Relaxed surfaces of Mn5Co24 (I-43m)

Miller indices refer to the conventional cell with roughly a = 8.7 Å. A slab's termination, or an adsorbate's site, needn't be the most stable one. Unless it was free, the lattice is the bulk crystal's, which may come from another functional.

A (110) slab with H added as an adsorbate (48 Co, 1 H and 10 Mn atoms, net moment 125.9 μB), relaxed in r2SCAN with the first 29 atoms held:
59
Lattice="7.5349 0 0 -2.5116 7.104 0 0 0 25.3028" pbc="T T F"
Mn 1.585 2.242 5.99
Co 3.929 3.554 5.992
Co 2.041 4.888 5.992
Co 5.293 0.108 6.162
Co -1.662 5.026 6.162
Co 6.346 2.351 6.336
Co 0.101 6.766 6.336
Co 0.202 0.286 6.817
Co 3.92 1.611 7.089
Co 0.212 4.233 7.089
Co 3.903 5.52 7.226
Co 2.035 0.893 8.315
Co 0.163 2.217 8.315
Mn 2.498 3.533 8.316
Mn 5.296 3.514 8.29
Mn 1.548 6.165 8.29
Co 5.887 0.761 8.405
Co -1.245 5.804 8.405
Co 3.916 1.569 9.502
Co 0.174 4.215 9.502
Co 3.925 5.551 9.49
Co 0.186 0.264 10.001
Co 6.25 2.411 10.318
Co 0.189 6.696 10.318
Mn 1.579 2.233 10.604
Co 3.93 3.515 10.636
Co 2.004 4.877 10.636
Co 5.198 0.149 10.771
Co -1.592 4.951 10.771
Co 3.431 1.399 12.036
Co 0.176 3.702 12.036
Co 7.031 1.328 12.167
Mn 4.09 5.784 12.194
Co -1.091 7.072 12.167
Co 5.212 3.149 12.489
Co 1.232 5.963 12.489
Co 2.697 3.814 12.793
Co 5.2 0.664 13.303
Co 1.417 2.004 13.33
Co -1.108 5.124 13.303
Co 3.777 2.259 14.403
Co 0.871 4.313 14.403
Mn 6.572 2.62 14.519
Co 4.544 4.452 14.497
Co 2.683 5.768 14.497
Mn 0.279 7.069 14.519
Mn 5.014 7.091 14.465
Co 1.377 1.948 15.599
Co 5.242 0.697 15.718
Co -1.09 5.174 15.717
Co 2.71 3.832 16.004
Co 5.15 3.214 16.461
Co 1.314 5.926 16.461
Co 3.354 1.45 16.641
Co 0.249 3.645 16.641
Mn 4.105 5.805 16.8
Co 7.055 1.333 16.905
Co -1.095 7.095 16.904
H 0.023 0.032 17.94

A (110) slab with H added as an adsorbate (48 Co, 1 H and 10 Mn atoms, net moment 125.7 μB), relaxed in r2SCAN with the first 29 atoms held:
59
Lattice="7.5349 0 0 -2.5116 7.104 0 0 0 25.3028" pbc="T T F"
Mn 1.585 2.242 5.99
Co 3.929 3.554 5.992
Co 2.041 4.888 5.992
Co 5.293 0.108 6.162
Co -1.662 5.026 6.162
Co 6.346 2.351 6.336
Co 0.101 6.766 6.336
Co 0.202 0.286 6.817
Co 3.92 1.611 7.089
Co 0.212 4.233 7.089
Co 3.903 5.52 7.226
Co 2.035 0.893 8.315
Co 0.163 2.217 8.315
Mn 2.498 3.533 8.316
Mn 5.296 3.514 8.29
Mn 1.548 6.165 8.29
Co 5.887 0.761 8.405
Co -1.245 5.804 8.405
Co 3.916 1.569 9.502
Co 0.174 4.215 9.502
Co 3.925 5.551 9.49
Co 0.186 0.264 10.001
Co 6.25 2.411 10.318
Co 0.189 6.696 10.318
Mn 1.579 2.233 10.604
Co 3.93 3.515 10.636
Co 2.004 4.877 10.636
Co 5.198 0.149 10.771
Co -1.592 4.951 10.771
Co 3.431 1.405 12.027
Co 0.175 3.706 12.04
Co 7.029 1.33 12.171
Mn 4.09 5.788 12.208
Co -1.098 7.068 12.164
Co 5.208 3.152 12.491
Co 1.233 5.959 12.482
Co 2.697 3.82 12.793
Co 5.198 0.669 13.296
Co 1.411 2.007 13.321
Co -1.111 5.124 13.311
Co 3.76 2.266 14.404
Co 0.874 4.327 14.421
Mn 6.572 2.629 14.528
Co 4.536 4.45 14.498
Co 2.68 5.775 14.496
Mn 0.276 7.075 14.465
Mn 5.023 7.099 14.501
Co 1.397 1.976 15.585
Co 5.24 0.702 15.675
Co -1.105 5.163 15.71
Co 2.697 3.848 16.016
Co 5.082 3.211 16.467
Co 1.282 5.951 16.466
Co 3.362 1.414 16.695
Co 0.235 3.645 16.657
Co 1.437 0.007 16.837
Co 7.044 1.342 16.809
Mn 4.09 5.824 16.803
H 0.501 7.102 17.637

A (110) slab with N added as an adsorbate (48 Co, 10 Mn and 1 N atoms, net moment 125 μB), relaxed in r2SCAN with the first 29 atoms held:
59
Lattice="7.5349 0 0 -2.5116 7.104 0 0 0 25.3028" pbc="T T F"
Mn 1.585 2.242 5.99
Co 3.929 3.554 5.992
Co 2.041 4.888 5.992
Co 5.293 0.108 6.162
Co -1.662 5.026 6.162
Co 6.346 2.351 6.336
Co 0.101 6.766 6.336
Co 0.202 0.286 6.817
Co 3.92 1.611 7.089
Co 0.212 4.233 7.089
Co 3.903 5.52 7.226
Co 2.035 0.893 8.315
Co 0.163 2.217 8.315
Mn 2.498 3.533 8.316
Mn 5.296 3.514 8.29
Mn 1.548 6.165 8.29
Co 5.887 0.761 8.405
Co -1.245 5.804 8.405
Co 3.916 1.569 9.502
Co 0.174 4.215 9.502
Co 3.925 5.551 9.49
Co 0.186 0.264 10.001
Co 6.25 2.411 10.318
Co 0.189 6.696 10.318
Mn 1.579 2.233 10.604
Co 3.93 3.515 10.636
Co 2.004 4.877 10.636
Co 5.198 0.149 10.771
Co -1.592 4.951 10.771
Co 3.428 1.397 12.031
Co 0.174 3.698 12.031
Co 7.029 1.324 12.168
Mn 4.091 5.785 12.201
Co -1.095 7.069 12.168
Co 5.209 3.143 12.487
Co 1.226 5.959 12.487
Co 2.699 3.817 12.789
Co 5.196 0.66 13.301
Co 1.417 2.004 13.332
Co -1.11 5.119 13.301
Co 3.777 2.261 14.398
Co 0.872 4.314 14.398
Mn 6.57 2.614 14.515
Co 4.543 4.449 14.496
Co 2.681 5.766 14.496
Mn 0.274 7.066 14.515
Mn 5.014 7.09 14.502
Co 1.371 1.939 15.588
Co 5.219 0.702 15.681
Co -1.078 5.154 15.681
Co 2.706 3.827 15.978
Co 5.114 3.211 16.467
Co 1.323 5.891 16.467
Co 3.334 1.448 16.629
Co 0.254 3.626 16.629
Co 6.976 1.384 16.887
Mn 4.083 5.774 16.857
Co -1.021 7.038 16.887
N 5.011 7.084 17.828

A (110) slab with N added as an adsorbate (48 Co, 10 Mn and 1 N atoms, net moment 125.4 μB), relaxed in r2SCAN with the first 29 atoms held:
59
Lattice="7.5349 0 0 -2.5116 7.104 0 0 0 25.3028" pbc="T T F"
Mn 1.585 2.242 5.99
Co 3.929 3.554 5.992
Co 2.041 4.888 5.992
Co 5.293 0.108 6.162
Co -1.662 5.026 6.162
Co 6.346 2.351 6.336
Co 0.101 6.766 6.336
Co 0.202 0.286 6.817
Co 3.92 1.611 7.089
Co 0.212 4.233 7.089
Co 3.903 5.52 7.226
Co 2.035 0.893 8.315
Co 0.163 2.217 8.315
Mn 2.498 3.533 8.316
Mn 5.296 3.514 8.29
Mn 1.548 6.165 8.29
Co 5.887 0.761 8.405
Co -1.245 5.804 8.405
Co 3.916 1.569 9.502
Co 0.174 4.215 9.502
Co 3.925 5.551 9.49
Co 0.186 0.264 10.001
Co 6.25 2.411 10.318
Co 0.189 6.696 10.318
Mn 1.579 2.233 10.604
Co 3.93 3.515 10.636
Co 2.004 4.877 10.636
Co 5.198 0.149 10.771
Co -1.592 4.951 10.771
Co 3.432 1.397 12.037
Co 0.176 3.701 12.039
Co 7.031 1.325 12.169
Mn 4.095 5.786 12.2
Co -1.094 7.074 12.169
Co 5.212 3.149 12.485
Co 1.23 5.963 12.487
Co 2.679 3.817 12.785
Co 5.195 0.66 13.311
Co 1.415 2 13.335
Co -1.109 5.127 13.293
Co 3.766 2.255 14.398
Co 0.867 4.302 14.432
Mn 6.576 2.611 14.501
Co 4.534 4.437 14.478
Co 2.677 5.763 14.476
Mn 0.286 7.064 14.524
Mn 5.021 7.094 14.498
Co 1.383 1.957 15.6
Co 5.26 0.704 15.709
Co -1.129 5.125 15.67
Co 2.697 3.832 15.992
Co 5.104 3.168 16.468
Co 1.365 5.928 16.526
Co 3.367 1.477 16.631
Co -0.422 1.35 16.815
Co 0.223 3.637 16.773
Mn 4.088 5.801 16.765
Co -1.024 7.047 16.948
N -0.203 5.405 17.316

A (310) slab (96 Co and 20 Mn atoms, net moment 252.5 μB), relaxed in r2SCAN:
116
Lattice="8.7005 0 0 -4.3503 13.7567 0 0 0 25.624" pbc="T T F"
Co 0.919 3.475 7.2
Co 4.752 4.806 7.437
Co 3.09 2.819 7.644
Co 2.466 5.114 7.718
Mn 1.567 7.519 7.661
Co 5.551 2.471 8.035
Co 3.495 9.464 8.011
Mn 2.616 12.005 7.97
Co 4.002 7.055 8.083
Co 6.239 6.571 8.273
Co 5.153 10.983 8.517
Co 7.457 0.75 8.617
Co 1.214 1.152 8.607
Co -0.759 2.942 8.62
Mn -0.016 5.49 8.657
Co -0.766 8.067 8.704
Co 5.232 0.047 8.833
Co 1.249 9.655 8.92
Co 6.277 4.47 9.193
Co 5.564 8.695 9.217
Co -1.166 10.273 9.177
Mn -1.58 12.75 9.337
Co 3.566 1.496 9.353
Co 4.031 3.964 9.55
Mn 1.564 3.418 9.664
Co 2.423 6.001 9.756
Co 0.75 11.686 9.816
Co -4.031 12.975 9.801
Co 3.124 8.347 9.958
Co 3.161 10.859 10.081
Co 4.673 6.272 10.228
Co 0.784 7.573 10.224
Mn 5.941 2.055 10.421
Co 2.449 13.189 10.444
Mn -1.603 6.519 10.712
Co -3.092 10.746 10.716
Co -0.341 1.526 10.75
Co -0.801 3.94 10.768
Co 1.879 0.987 10.9
Co -1.224 8.944 11.147
Co 0.786 5.459 11.295
Co 1.214 9.542 11.352
Co -0.789 11.191 11.447
Mn 0 13.736 11.436
Co 3.533 2.56 11.473
Co 5.159 8.294 11.529
Co 5.569 4.218 11.581
Co 3.121 4.8 11.768
Co -2.456 12.747 11.937
Co 1.232 3.062 12.119
Co 3.561 9.796 12.073
Mn 2.744 7.244 12.157
Co 4.031 12.218 12.184
Co 6.799 0.506 12.452
Mn 1.611 11.716 12.46
Co 5.149 6.189 12.648
Co 0.318 7.482 12.628
Co 7.471 2.868 12.747
Co -1.229 5.386 12.877
Co 0.318 0.772 12.996
Co 5.149 2.065 12.976
Co -1.902 7.748 13.172
Mn -2.739 10.295 13.164
Co -0.319 9.793 13.44
Mn 2.744 1.01 13.467
Co 1.232 5.192 13.505
Co -0.789 12.215 13.551
Co 1.895 9.264 13.687
Co 3.121 3.454 13.856
Co 5.569 4.036 14.043
Co 0.808 13.717 14.095
Co 3.533 5.694 14.151
Mn 4.35 8.275 14.187
Co 3.561 10.82 14.177
Co 0.786 2.796 14.329
Co -3.136 12.469 14.272
Co 3.126 13.067 14.477
Co 1.879 7.267 14.724
Mn 7.097 1.735 14.912
Co -0.801 4.314 14.856
Co -0.341 6.728 14.874
Co 1.258 11.265 14.908
Mn 5.941 6.199 15.203
Co -1.901 8.822 15.18
Co 0.784 0.682 15.4
Co 4.673 1.982 15.396
Co -1.19 11.152 15.543
Co -1.227 13.664 15.666
Co 0.319 9.036 15.823
Co 5.1 10.325 15.808
Co 2.423 2.253 15.868
Mn 1.564 4.836 15.96
Co 4.031 4.291 16.074
Co 3.566 6.758 16.271
Mn 2.77 9.261 16.287
Co 6.277 3.784 16.431
Co 3.184 11.737 16.447
Co 1.213 13.316 16.407
Co -3.101 12.356 16.704
Co 5.232 8.207 16.791
Co 7.935 0.187 16.92
Mn -0.016 2.764 16.967
Co -0.759 5.312 17.004
Co 1.214 7.102 17.016
Co -1.244 7.504 17.007
Co 0.803 11.028 17.107
Co 6.239 1.683 17.351
Co 4.002 1.199 17.541
Co 5.551 5.783 17.589
Co -0.855 12.547 17.612
Mn -1.734 10.006 17.654
Co 2.466 3.14 17.906
Mn 1.567 0.735 17.963
Co 3.09 5.435 17.98
Co 4.752 3.448 18.187
Co 0.919 4.779 18.424

A (100) slab (72 Co and 15 Mn atoms, net moment 189.3 μB), relaxed in r2SCAN:
87
Lattice="8.7005 0 0 0 8.7005 0 0 0 26.7589" pbc="T T F"
Co 7.86 0.84 7.147
Co 0.84 7.86 7.147
Mn 5.923 2.777 7.449
Mn 2.777 5.923 7.449
Co 5.541 0.33 7.987
Co 8.371 3.16 7.987
Co 0.33 5.541 7.987
Co 3.16 8.371 7.987
Co 3.557 1.926 8.257
Co 1.926 3.557 8.257
Co 6.775 5.144 8.257
Co 5.144 6.775 8.257
Co 1.187 1.187 8.492
Co 7.514 7.514 8.492
Mn 4.35 4.35 9.049
Co 7.454 1.246 9.297
Co 1.246 7.454 9.297
Co 5.135 1.914 9.853
Co 6.787 3.565 9.853
Co 1.914 5.135 9.853
Co 3.565 6.787 9.853
Co 3.119 0.31 10.266
Co 0.31 3.119 10.266
Co 8.39 5.582 10.266
Co 5.582 8.39 10.266
Mn 2.733 2.733 10.638
Mn 5.967 5.967 10.638
Co 0.803 0.803 10.83
Co 7.898 7.898 10.83
Co 5.146 3.555 11.52
Co 3.555 5.146 11.52
Mn 7.101 1.6 11.763
Mn 1.6 7.101 11.763
Co 4.662 1.223 12.167
Co 7.478 4.038 12.167
Co 1.223 4.662 12.167
Co 4.038 7.478 12.167
Co 2.446 0.798 12.575
Co 0.798 2.446 12.575
Co 7.902 6.255 12.575
Co 6.255 7.902 12.575
Co 3.12 3.12 13.055
Co 5.58 5.58 13.055
Mn 0 0 13.379
Co 5.58 3.12 13.704
Co 3.12 5.58 13.704
Co 6.255 0.798 14.184
Co 7.902 2.446 14.184
Co 0.798 6.255 14.184
Co 2.446 7.902 14.184
Co 4.038 1.223 14.592
Co 1.223 4.038 14.592
Co 7.478 4.662 14.592
Co 4.662 7.478 14.592
Mn 1.6 1.6 14.996
Mn 7.101 7.101 14.996
Co 3.555 3.555 15.239
Co 5.146 5.146 15.239
Co 7.898 0.803 15.929
Co 0.803 7.898 15.929
Mn 5.967 2.733 16.121
Mn 2.733 5.967 16.121
Co 5.582 0.31 16.492
Co 8.39 3.119 16.492
Co 0.31 5.582 16.492
Co 3.119 8.39 16.492
Co 3.565 1.914 16.906
Co 1.914 3.565 16.906
Co 6.787 5.135 16.906
Co 5.135 6.787 16.906
Co 1.246 1.246 17.462
Co 7.454 7.454 17.462
Mn 4.35 4.35 17.71
Co 7.514 1.187 18.267
Co 1.187 7.514 18.267
Co 5.144 1.926 18.502
Co 6.775 3.557 18.502
Co 1.926 5.144 18.502
Co 3.557 6.775 18.502
Co 3.16 0.33 18.771
Co 0.33 3.16 18.771
Co 8.371 5.541 18.771
Co 5.541 8.371 18.771
Mn 2.777 2.777 19.309
Mn 5.923 5.923 19.309
Co 0.84 0.84 19.612
Co 7.86 7.86 19.612

A (110) slab with S added as an adsorbate (48 Co, 10 Mn and 1 S atoms, net moment 125.8 μB), relaxed in r2SCAN with the first 29 atoms held:
59
Lattice="7.5349 0 0 -2.5116 7.104 0 0 0 25.3028" pbc="T T F"
Mn 1.585 2.242 5.99
Co 3.929 3.554 5.992
Co 2.041 4.888 5.992
Co 5.293 0.108 6.162
Co -1.662 5.026 6.162
Co 6.346 2.351 6.336
Co 0.101 6.766 6.336
Co 0.202 0.286 6.817
Co 3.92 1.611 7.089
Co 0.212 4.233 7.089
Co 3.903 5.52 7.226
Co 2.035 0.893 8.315
Co 0.163 2.217 8.315
Mn 2.498 3.533 8.316
Mn 5.296 3.514 8.29
Mn 1.548 6.165 8.29
Co 5.887 0.761 8.405
Co -1.245 5.804 8.405
Co 3.916 1.569 9.502
Co 0.174 4.215 9.502
Co 3.925 5.551 9.49
Co 0.186 0.264 10.001
Co 6.25 2.411 10.318
Co 0.189 6.696 10.318
Mn 1.579 2.233 10.604
Co 3.93 3.515 10.636
Co 2.004 4.877 10.636
Co 5.198 0.149 10.771
Co -1.592 4.951 10.771
Co 3.428 1.397 12.035
Co 0.174 3.698 12.035
Co 7.035 1.326 12.169
Mn 4.089 5.782 12.197
Co -1.095 7.075 12.169
Co 5.212 3.143 12.486
Co 1.226 5.961 12.486
Co 2.694 3.81 12.791
Co 5.203 0.662 13.295
Co -1.11 5.126 13.295
Co 1.415 2.001 13.352
Co 3.777 2.25 14.397
Co 0.862 4.311 14.397
Mn 6.573 2.612 14.516
Co 4.543 4.452 14.488
Co 2.683 5.767 14.488
Mn 0.271 7.067 14.516
Mn 5.012 7.089 14.493
Co 1.355 1.917 15.621
Co 5.257 0.7 15.691
Co -1.093 5.19 15.691
Co 2.695 3.811 15.969
Co 5.128 3.217 16.438
Co 1.324 5.907 16.438
Co 3.369 1.446 16.622
Co 0.24 3.659 16.622
Mn 4.076 5.765 16.843
Co 6.994 1.411 16.939
Co -1.001 7.064 16.939
S 0.001 0.002 18.534

A (110) slab with S added as an adsorbate (48 Co, 10 Mn and 1 S atoms, net moment 125.6 μB), relaxed in r2SCAN with the first 29 atoms held:
59
Lattice="7.5349 0 0 -2.5116 7.104 0 0 0 25.3028" pbc="T T F"
Mn 1.585 2.242 5.99
Co 3.929 3.554 5.992
Co 2.041 4.888 5.992
Co 5.293 0.108 6.162
Co -1.662 5.026 6.162
Co 6.346 2.351 6.336
Co 0.101 6.766 6.336
Co 0.202 0.286 6.817
Co 3.92 1.611 7.089
Co 0.212 4.233 7.089
Co 3.903 5.52 7.226
Co 2.035 0.893 8.315
Co 0.163 2.217 8.315
Mn 2.498 3.533 8.316
Mn 5.296 3.514 8.29
Mn 1.548 6.165 8.29
Co 5.887 0.761 8.405
Co -1.245 5.804 8.405
Co 3.916 1.569 9.502
Co 0.174 4.215 9.502
Co 3.925 5.551 9.49
Co 0.186 0.264 10.001
Co 6.25 2.411 10.318
Co 0.189 6.696 10.318
Mn 1.579 2.233 10.604
Co 3.93 3.515 10.636
Co 2.004 4.877 10.636
Co 5.198 0.149 10.771
Co -1.592 4.951 10.771
Co 3.435 1.396 12.03
Co 0.172 3.704 12.032
Co 7.032 1.326 12.165
Mn 4.097 5.788 12.2
Co -1.09 7.07 12.171
Co 5.21 3.153 12.485
Co 1.228 5.959 12.491
Co 2.697 3.819 12.796
Co 5.199 0.657 13.295
Co 1.419 2.007 13.317
Co -1.102 5.13 13.312
Co 3.78 2.252 14.39
Co 0.863 4.321 14.421
Mn 6.582 2.617 14.489
Co 4.563 4.442 14.495
Co 2.683 5.764 14.478
Mn 0.288 7.055 14.539
Mn 5.026 7.092 14.493
Co 1.398 1.951 15.565
Co 5.245 0.683 15.691
Co -1.106 5.147 15.732
Co 2.707 3.826 15.959
Co 5.128 3.156 16.464
Co 1.383 5.92 16.536
Co 3.367 1.461 16.618
Co 0.2 3.544 16.715
Co -0.47 1.327 16.805
Mn 4.103 5.779 16.775
Co 1.418 0.016 16.919
S -0.252 5.34 17.985

A (110) slab with S added as an adsorbate (48 Co, 10 Mn and 1 S atoms, net moment 125.5 μB), relaxed in r2SCAN with the first 29 atoms held:
59
Lattice="7.5349 0 0 -2.5116 7.104 0 0 0 25.3028" pbc="T T F"
Mn 1.585 2.242 5.99
Co 3.929 3.554 5.992
Co 2.041 4.888 5.992
Co 5.293 0.108 6.162
Co -1.662 5.026 6.162
Co 6.346 2.351 6.336
Co 0.101 6.766 6.336
Co 0.202 0.286 6.817
Co 3.92 1.611 7.089
Co 0.212 4.233 7.089
Co 3.903 5.52 7.226
Co 2.035 0.893 8.315
Co 0.163 2.217 8.315
Mn 2.498 3.533 8.316
Mn 5.296 3.514 8.29
Mn 1.548 6.165 8.29
Co 5.887 0.761 8.405
Co -1.245 5.804 8.405
Co 3.916 1.569 9.502
Co 0.174 4.215 9.502
Co 3.925 5.551 9.49
Co 0.186 0.264 10.001
Co 6.25 2.411 10.318
Co 0.189 6.696 10.318
Mn 1.579 2.233 10.604
Co 3.93 3.515 10.636
Co 2.004 4.877 10.636
Co 5.198 0.149 10.771
Co -1.592 4.951 10.771
Co 3.426 1.394 12.039
Co 0.174 3.698 12.031
Co 7.028 1.327 12.169
Mn 4.086 5.786 12.201
Co -1.099 7.078 12.164
Co 5.214 3.14 12.488
Co 1.231 5.956 12.488
Co 2.693 3.807 12.782
Co 5.196 0.664 13.307
Co 1.408 2.004 13.335
Co -1.106 5.126 13.28
Co 3.78 2.255 14.411
Co 0.865 4.293 14.413
Mn 6.555 2.612 14.533
Co 4.529 4.443 14.465
Co 2.676 5.767 14.489
Mn 0.275 7.082 14.505
Mn 5.002 7.098 14.49
Co 1.376 1.957 15.605
Co -1.063 5.173 15.607
Co 5.24 0.703 15.725
Co 2.693 3.82 15.988
Co 1.363 5.929 16.442
Co 5.064 3.222 16.476
Co 3.316 1.395 16.644
Co 0.25 3.677 16.704
Co -0.442 1.322 16.788
Mn 4.076 5.78 16.815
Co -1.075 7.017 16.95
S -1.454 4.806 17.881
